Relaxed point defects in LaBN2 (R-3c)

Each is one defect in a periodic cell, named by the atoms that it adds and removes. Nearby atoms may have rearranged, and its site needn't be the most stable one. Unless it was free, the lattice is the bulk crystal's, which may come from another functional.

One N vacancy (B24La24N47, charge +3), loosely relaxed in r2SCAN:
95
Lattice="6.1325 -3.5406 -9.6065 0 7.0812 -9.6065 6.1325 3.5406 9.6065" pbc="T T T"
B 4.672 3.53 -13.853
N 5.384 4.818 -13.875
N 5.38 2.241 -13.846
B 6.852 2.27 -13.838
N 7.618 3.53 -13.826
B 6.859 4.792 -13.839
La 5.567 -0.003 -12.62
La 9.497 4.844 -12.649
La 3.342 5.773 -12.595
N 4.662 1.006 -10.174
B 5.399 2.293 -10.211
N 6.876 2.267 -10.221
B 7.599 3.545 -10.207
N 4.653 3.555 -10.233
N 9.078 3.554 -10.19
B 5.41 4.814 -10.213
N 6.883 4.831 -10.189
N 4.671 6.093 -10.214
La 6.758 0.082 -9.083
La 8.818 5.825 -9.098
La 2.827 4.79 -9.019
N 4.529 -1.222 -7.875
N 6.906 -2.285 -7.784
B 5.608 -1.974 -7.769
La 3.33 1.289 -7.803
La 9.441 2.253 -7.828
B 11.744 5.511 -7.837
N 0.778 5.823 -7.815
B 1.526 7.082 -7.806
N 2.956 7.088 -7.815
La 5.555 7.082 -7.815
N 10.662 4.762 -7.737
N 7.597 0.981 -6.642
N 5.387 2.235 -6.64
B 6.856 2.269 -6.638
N 3.188 3.521 -6.6
B 4.676 3.525 -6.616
N 7.611 3.533 -6.634
N 5.383 4.817 -6.622
B 6.855 4.793 -6.632
N 7.605 6.081 -6.624
N 2.944 -0.015 -5.435
N 10.793 2.525 -5.442
La 3.363 5.788 -5.396
N 4.672 8.06 -5.4
La 5.568 0.057 -5.311
La 9.414 4.773 -5.322
N 7.6 -0.997 -4.21
La 8.911 1.266 -4.206
La 2.781 2.232 -4.168
N 1.465 4.52 -4.226
La 6.696 7.054 -4.2
N 9.316 7.076 -4.231
N 4.668 0.991 -3.019
B 5.408 2.28 -3.005
N 6.878 2.25 -3.009
N 4.645 3.533 -2.99
B 7.587 3.536 -3.004
N 9.071 3.542 -3.009
B 5.409 4.788 -2.996
N 6.878 4.822 -2.998
N 4.676 6.081 -2.99
La 2.783 4.851 -1.859
N 1.485 0.006 -1.788
La 6.687 0.007 -1.826
N 9.317 -0.005 -1.775
B 10.806 0.006 -1.752
B 0.723 1.266 -1.773
N 11.517 1.296 -1.752
N 1.467 2.559 -1.789
La 8.919 5.82 -1.807
N 7.596 8.073 -1.799
B 6.857 9.365 -1.771
N 5.382 9.34 -1.725
La 9.411 2.306 -0.692
La 5.569 7.02 -0.699
La 3.388 1.303 -0.643
N 7.601 1.001 0.609
N 5.379 2.271 0.633
B 6.851 2.289 0.624
N 7.611 3.548 0.613
N 3.184 3.558 0.596
B 4.672 3.56 0.621
B 6.857 4.811 0.631
N 7.603 6.097 0.627
N 5.389 4.85 0.652
La 2.844 2.294 3.001
La 8.817 1.253 3.085
La 6.768 6.972 3.063
N 6.886 2.241 4.184
B 5.413 2.258 4.216
B 7.597 3.532 4.196
B 5.398 4.78 4.211
N 6.873 4.807 4.212
N 4.654 3.514 4.256

One La vacancy (B24La23N48, charge -3), loosely relaxed in r2SCAN:
95
Lattice="6.1325 -3.5406 -9.6065 0 7.0812 -9.6065 6.1325 3.5406 9.6065" pbc="T T T"
N 7.636 3.57 -13.857
N 5.433 2.259 -13.82
B 6.906 2.299 -13.831
B 4.693 3.539 -13.804
N 5.392 4.828 -13.841
B 6.861 4.82 -13.841
La 3.28 5.807 -12.709
La 5.621 0.008 -12.607
La 9.413 4.81 -12.511
N 4.569 5.946 -10.498
N 6.86 4.754 -10.391
N 6.88 2.18 -10.272
B 7.579 3.479 -10.274
B 5.374 4.729 -10.338
N 4.679 0.938 -10.213
B 5.417 2.211 -10.196
N 9.052 3.497 -10.173
N 4.658 3.456 -10.111
La 6.727 -0.066 -9.01
La 2.834 4.869 -9.023
La 8.685 5.72 -8.839
N 0.647 5.794 -7.886
B 5.309 -2.284 -7.777
N 4.606 -0.987 -7.819
La 3.395 1.344 -7.84
La 9.529 2.201 -7.776
N 10.74 4.523 -7.798
B 11.442 5.821 -7.839
B 1.359 7.079 -7.812
N 2.824 7.08 -7.815
N 10.673 7.078 -7.804
N 6.779 -2.259 -7.736
N 7.602 0.99 -6.659
B 6.881 2.289 -6.659
N 7.639 3.557 -6.729
N 5.414 2.279 -6.595
N 3.232 3.591 -6.603
B 4.724 3.582 -6.503
B 6.889 4.83 -6.547
N 7.702 6.06 -6.52
N 5.456 4.839 -6.315
N 2.922 0.043 -5.456
La 3.433 5.913 -5.53
La 5.574 -0.016 -5.419
N 10.815 2.599 -5.401
La 9.515 4.833 -5.39
N 4.572 8.213 -5.122
La 6.623 7.015 -4.364
N 7.601 -0.978 -4.239
La 8.923 1.241 -4.164
La 2.84 2.302 -4.22
N 1.52 4.564 -4.213
N 9.348 7.039 -4.12
N 4.695 1.001 -3.079
B 5.431 2.277 -3.039
N 6.901 2.254 -3.038
N 4.684 3.539 -3.006
B 7.617 3.54 -3.01
N 9.097 3.543 -3.009
B 5.431 4.802 -2.975
N 6.901 4.826 -2.983
N 4.694 6.078 -2.933
N 9.347 0.041 -1.887
N 1.502 -0.025 -1.781
B 10.824 0.002 -1.813
B 0.772 1.244 -1.797
N 11.563 1.285 -1.804
N 1.519 2.52 -1.802
La 2.844 4.776 -1.785
La 8.912 5.84 -1.837
N 7.599 8.061 -1.775
N 5.391 9.337 -1.775
B 6.861 9.344 -1.784
La 6.63 0.063 -1.65
La 9.511 2.245 -0.622
La 5.571 7.102 -0.587
La 3.428 1.165 -0.474
N 5.456 2.24 0.301
N 7.701 1.019 0.511
B 6.889 2.249 0.535
B 4.725 3.496 0.493
N 3.233 3.487 0.599
N 5.413 4.801 0.585
B 6.882 4.792 0.642
N 7.604 6.089 0.639
N 7.639 3.524 0.709
La 8.689 1.348 2.832
La 2.834 2.204 3.016
La 6.731 7.146 3.006
N 4.661 3.623 4.104
B 5.421 4.868 4.184
N 6.886 4.898 4.242
B 5.377 2.35 4.326
B 7.582 3.6 4.252
N 6.864 2.325 4.377

One interstitial La atom (B24La25N48, charge +3), loosely relaxed in r2SCAN:
97
Lattice="6.1325 -3.5406 -9.6065 0 7.0812 -9.6065 6.1325 3.5406 9.6065" pbc="T T T"
N 5.429 2.241 -13.913
B 6.896 2.268 -13.859
B 4.706 3.522 -13.861
N 7.656 3.523 -13.833
N 5.427 4.806 -13.813
B 6.895 4.784 -13.825
La 5.549 0.132 -12.553
La 9.463 4.767 -12.633
La 3.402 5.723 -12.644
N 4.626 1.011 -10.162
B 5.359 2.3 -10.209
N 6.831 2.257 -10.238
B 7.568 3.538 -10.212
N 9.05 3.535 -10.2
N 4.617 3.568 -10.223
B 5.387 4.82 -10.202
N 6.858 4.826 -10.186
N 4.647 6.106 -10.181
La 8.837 5.758 -8.955
La 2.858 4.745 -8.89
La 6.712 0.233 -8.836
N 4.699 -1.034 -7.797
La 3.308 1.238 -7.778
La 9.527 2.293 -7.775
N 10.774 4.528 -7.762
N 2.875 7.081 -7.76
La 5.545 7.075 -7.84
N 0.711 5.8 -7.641
B 11.486 5.775 -7.591
N 10.778 7.068 -7.634
B 5.375 -2.263 -7.431
B 1.468 7.049 -7.407
N 6.837 -2.28 -7.321
N 5.42 2.22 -6.679
B 4.694 3.505 -6.651
N 5.38 4.802 -6.66
N 7.645 1.017 -6.596
B 6.887 2.292 -6.615
N 3.211 3.503 -6.611
N 7.626 3.556 -6.632
B 6.852 4.799 -6.645
N 7.577 6.092 -6.639
N 2.966 -0.02 -5.435
La 5.624 -0.003 -5.358
N 10.815 2.527 -5.397
La 9.46 4.816 -5.374
N 4.685 8.054 -5.392
La 3.415 5.756 -5.337
La 2.826 2.258 -4.258
La 6.713 7.014 -4.251
N 7.636 -1.011 -4.186
La 8.951 1.294 -4.215
N 1.498 4.519 -4.204
N 9.351 7.057 -4.227
N 4.7 0.977 -3.022
N 6.909 2.247 -2.983
B 5.441 2.263 -2.991
B 7.594 3.545 -2.996
N 9.076 3.573 -2.991
B 5.401 4.774 -2.958
N 6.865 4.818 -2.987
N 4.656 6.055 -2.976
N 4.652 3.501 -2.93
B 0.727 1.271 -2.256
N 1.445 -0.009 -2.185
N 11.491 1.268 -2.17
B 6.844 9.312 -2.08
B 10.744 0.008 -2.048
La 6.723 -0.057 -1.851
N 1.434 2.476 -1.852
N 7.566 8.074 -1.876
N 9.317 0.009 -1.825
La 2.762 4.814 -1.796
La 8.875 5.833 -1.787
N 5.378 9.366 -1.849
La 3.519 1.346 -0.786
La 9.355 2.346 -0.707
La 5.548 7.031 -0.647
La 0.189 0.321 0.003
N 7.571 0.999 0.557
N 5.35 2.269 0.615
B 6.825 2.278 0.584
N 7.589 3.537 0.575
N 3.164 3.556 0.563
B 4.648 3.562 0.591
N 5.375 4.839 0.586
B 6.845 4.808 0.59
N 7.593 6.089 0.59
La 8.813 1.281 2.972
La 2.881 2.307 2.989
La 6.683 7.037 3.066
B 5.433 2.258 4.248
B 7.615 3.523 4.219
B 5.431 4.785 4.232
N 6.906 4.806 4.199
N 6.9 2.237 4.252
N 4.681 3.52 4.259

One interstitial B atom (B25La24N48, charge +3), loosely relaxed in r2SCAN:
97
Lattice="6.1325 -3.5406 -9.6065 0 7.0812 -9.6065 6.1325 3.5406 9.6065" pbc="T T T"
B 4.675 3.528 -13.768
B 6.873 4.761 -13.775
N 5.373 2.233 -13.713
B 6.849 2.245 -13.747
N 7.625 3.492 -13.698
N 5.404 4.81 -13.746
La 9.524 4.829 -12.761
La 5.562 -0.047 -12.664
La 3.272 5.824 -12.747
N 4.643 0.988 -10.227
B 5.388 2.272 -10.193
N 6.862 2.255 -10.194
B 7.567 3.539 -10.198
N 9.053 3.549 -10.209
B 5.377 4.792 -10.186
N 6.847 4.826 -10.157
N 4.645 6.078 -10.235
N 4.626 3.525 -10.142
La 6.729 0.013 -9.069
La 2.75 4.848 -9.065
La 8.865 5.747 -9.023
N 11.145 7.091 -8.532
B 5.525 -2.214 -7.903
La 3.427 1.352 -7.893
La 9.43 2.286 -7.908
B 11.678 5.768 -7.898
La 5.557 6.984 -7.92
N 4.674 -1.067 -7.815
N 10.801 4.641 -7.75
N 2.988 7.094 -7.803
B 1.531 7.118 -7.706
N 6.938 -2.207 -7.649
N 0.832 5.819 -7.608
N 7.606 0.986 -6.681
N 7.665 6.061 -6.689
N 5.394 2.26 -6.554
B 6.86 2.265 -6.609
N 7.643 3.514 -6.582
N 3.221 3.56 -6.623
B 4.706 3.559 -6.56
B 6.902 4.784 -6.598
N 5.44 4.845 -6.506
La 5.601 -0.127 -5.539
N 2.957 -0.014 -5.457
La 3.275 5.825 -5.509
N 10.808 2.528 -5.364
La 9.527 4.799 -5.422
N 4.686 8.066 -5.375
La 8.799 1.326 -4.353
La 6.684 6.921 -4.372
La 2.885 2.286 -4.33
N 7.618 -1.043 -4.249
N 1.443 4.497 -4.207
N 9.324 7.072 -4.239
N 4.683 0.977 -3.033
B 5.424 2.265 -2.957
B 7.577 3.56 -2.953
N 9.061 3.568 -3.027
N 4.647 6.071 -3.011
N 6.898 2.263 -2.903
N 4.64 3.505 -2.905
B 5.38 4.779 -2.948
N 6.846 4.838 -2.908
N 9.337 0.129 -2.082
La 6.67 -0.111 -1.96
B 10.696 0.09 -1.85
La 2.707 4.872 -1.917
La 8.975 5.856 -1.899
N 7.467 8.082 -1.855
N 1.45 2.52 -1.805
N 1.515 -0.022 -1.698
B 6.884 9.371 -1.671
B 0.827 1.253 -1.647
N 5.347 9.501 -1.283
N 11.58 1.218 -1.242
La 3.497 1.35 -0.722
La 9.288 2.373 -0.727
La 5.547 6.898 -0.73
B 11.518 0.033 -0.289
N 7.587 0.983 0.552
N 3.211 3.58 0.551
N 7.622 6.08 0.581
N 5.368 2.27 0.723
B 6.838 2.267 0.671
N 7.621 3.51 0.733
B 4.689 3.571 0.655
N 5.428 4.845 0.719
B 6.892 4.795 0.682
La 8.793 1.347 2.881
La 2.941 2.317 2.884
La 6.697 6.989 2.949
B 7.607 3.545 4.236
N 6.92 2.243 4.262
B 5.441 2.26 4.285
B 5.414 4.781 4.306
N 6.883 4.822 4.311
N 4.674 3.507 4.371

N in place of one B atom (B23La24N49, charge +2), loosely relaxed in r2SCAN:
96
Lattice="6.1325 -3.5406 -9.6065 0 7.0812 -9.6065 6.1325 3.5406 9.6065" pbc="T T T"
N 7.622 3.55 -13.897
B 6.86 4.807 -13.85
N 5.392 2.257 -13.833
B 6.863 2.285 -13.85
B 4.677 3.544 -13.824
N 5.388 4.835 -13.832
La 5.574 0.009 -12.6
La 9.46 4.819 -12.589
La 3.343 5.797 -12.612
N 4.661 0.995 -10.196
B 5.395 2.281 -10.204
N 6.864 2.252 -10.224
N 4.64 3.544 -10.179
B 7.583 3.536 -10.218
N 9.066 3.536 -10.22
B 5.404 4.807 -10.175
N 6.872 4.825 -10.214
N 4.662 6.096 -10.13
La 2.79 4.764 -9.052
La 6.73 0.051 -9.018
La 8.905 5.774 -9.008
N 6.875 -2.363 -7.857
B 5.371 -2.309 -7.817
N 4.759 -1.002 -7.782
La 3.362 1.279 -7.806
La 9.51 2.256 -7.79
N 10.89 4.543 -7.83
B 11.501 5.85 -7.8
N 0.74 5.906 -7.757
N 1.373 7.082 -7.808
N 2.701 7.082 -7.808
La 5.605 7.094 -7.797
N 10.752 7.082 -7.814
N 7.612 0.998 -6.615
N 5.401 2.26 -6.631
B 6.872 2.287 -6.629
N 3.196 3.542 -6.618
B 4.682 3.544 -6.631
N 7.628 3.551 -6.644
N 5.39 4.833 -6.63
B 6.865 4.806 -6.628
N 7.608 6.092 -6.622
N 4.658 8.065 -5.474
N 2.938 0.005 -5.403
N 10.797 2.542 -5.405
La 9.473 4.808 -5.377
La 5.57 0.064 -5.347
La 3.393 5.762 -5.335
N 7.612 -0.992 -4.219
La 8.936 1.28 -4.166
La 2.774 2.257 -4.202
N 1.473 4.537 -4.216
La 6.711 7.09 -4.198
N 9.324 7.08 -4.201
N 4.652 0.997 -2.977
N 6.868 2.247 -3.024
B 5.401 2.28 -3
N 4.641 3.538 -2.998
B 7.582 3.537 -3.012
N 9.066 3.541 -3.007
B 5.403 4.796 -3.009
N 6.871 4.826 -3.009
N 4.656 6.08 -3.021
La 6.707 -0.005 -1.796
N 9.325 -0.008 -1.791
B 10.811 -0.01 -1.791
B 0.731 1.256 -1.771
N 11.525 1.279 -1.786
N 1.475 2.543 -1.793
La 2.784 4.808 -1.79
La 8.911 5.785 -1.812
N 7.607 8.07 -1.787
N 5.389 9.323 -1.795
B 6.861 9.354 -1.773
N 1.49 -0.009 -1.734
La 3.392 1.314 -0.664
La 9.485 2.261 -0.6
La 5.557 7.039 -0.637
N 7.609 0.991 0.614
N 5.395 2.249 0.618
B 6.869 2.279 0.609
N 3.199 3.533 0.623
B 4.685 3.536 0.622
N 7.63 3.538 0.602
N 5.401 4.822 0.615
B 6.871 4.799 0.609
N 7.61 6.089 0.604
La 8.924 1.29 3.033
La 6.716 7.039 3.026
La 2.778 2.313 3.053
B 5.404 2.271 4.164
N 6.872 2.252 4.187
N 4.643 3.535 4.173
B 7.588 3.54 4.196
B 5.399 4.797 4.194
N 6.87 4.823 4.198

B in place of one N atom (B25La24N47, charge -2), loosely relaxed in r2SCAN:
96
Lattice="6.1325 -3.5406 -9.6065 0 7.0812 -9.6065 6.1325 3.5406 9.6065" pbc="T T T"
N 7.605 3.537 -13.757
B 6.826 2.292 -13.745
B 4.675 3.6 -13.687
B 6.871 4.815 -13.74
N 5.354 2.3 -13.631
N 5.418 4.879 -13.595
La 5.539 -0.073 -12.734
La 9.558 4.841 -12.715
La 3.253 5.858 -12.713
N 4.703 0.98 -10.279
N 9.08 3.513 -10.267
N 6.903 2.248 -10.162
B 5.434 2.256 -10.192
B 7.603 3.537 -10.191
B 5.403 4.774 -10.156
N 6.869 4.812 -10.157
N 4.667 6.061 -10.206
N 4.658 3.498 -10.097
La 6.705 -0.09 -9.106
La 2.727 4.858 -9.136
La 9.043 5.817 -9.14
La 3.489 1.352 -7.962
N 10.934 4.353 -7.978
La 9.442 2.296 -7.892
La 5.578 6.991 -7.914
N 6.862 -2.25 -7.801
N 4.719 -0.825 -7.82
B 11.61 5.664 -7.798
B 1.459 7.091 -7.797
N 2.954 7.117 -7.849
B 5.357 -2.184 -7.688
N 0.836 5.756 -7.749
B 10.677 6.991 -7.48
N 7.593 1.009 -6.616
B 6.859 2.298 -6.563
N 3.186 3.521 -6.601
N 7.617 3.559 -6.557
N 5.382 2.271 -6.501
B 4.664 3.545 -6.543
N 5.37 4.829 -6.518
B 6.841 4.814 -6.532
N 7.518 6.124 -6.547
La 9.651 5.065 -5.69
La 5.546 -0.076 -5.49
La 3.225 5.848 -5.539
N 2.912 0.042 -5.365
N 10.782 2.563 -5.431
N 4.657 8.086 -5.422
La 8.839 1.369 -4.304
La 2.841 2.306 -4.291
La 6.708 6.993 -4.312
N 7.621 -0.996 -4.244
N 1.431 4.551 -4.228
N 9.33 7.126 -4.165
N 4.64 6.062 -3.054
N 4.645 0.994 -2.995
B 5.397 2.265 -2.956
B 5.385 4.787 -2.968
N 6.864 2.251 -2.947
N 4.636 3.518 -2.928
B 7.576 3.537 -2.917
N 9.053 3.507 -2.928
N 6.85 4.829 -2.885
La 6.683 -0.099 -1.898
N 9.333 -0.004 -1.854
La 2.713 4.846 -1.912
La 9.019 5.818 -1.949
B 10.811 -0.005 -1.808
B 0.736 1.25 -1.787
N 11.536 1.278 -1.793
N 1.477 2.53 -1.838
N 7.6 8.073 -1.795
N 5.376 9.322 -1.772
B 6.846 9.343 -1.76
N 1.476 -0.024 -1.719
La 3.387 1.304 -0.67
La 9.47 2.256 -0.652
La 5.588 6.956 -0.724
N 7.56 0.958 0.497
N 5.377 2.244 0.641
B 6.848 2.243 0.592
N 3.204 3.545 0.585
B 4.684 3.536 0.633
B 6.899 4.758 0.635
N 7.634 6.042 0.558
N 7.638 3.484 0.687
N 5.43 4.801 0.671
La 8.809 1.414 2.826
La 2.826 2.297 2.927
La 6.725 6.935 2.859
B 5.393 2.291 4.261
N 6.864 2.283 4.346
N 4.626 3.545 4.258
B 7.565 3.572 4.301
B 5.372 4.817 4.251
N 6.836 4.851 4.328
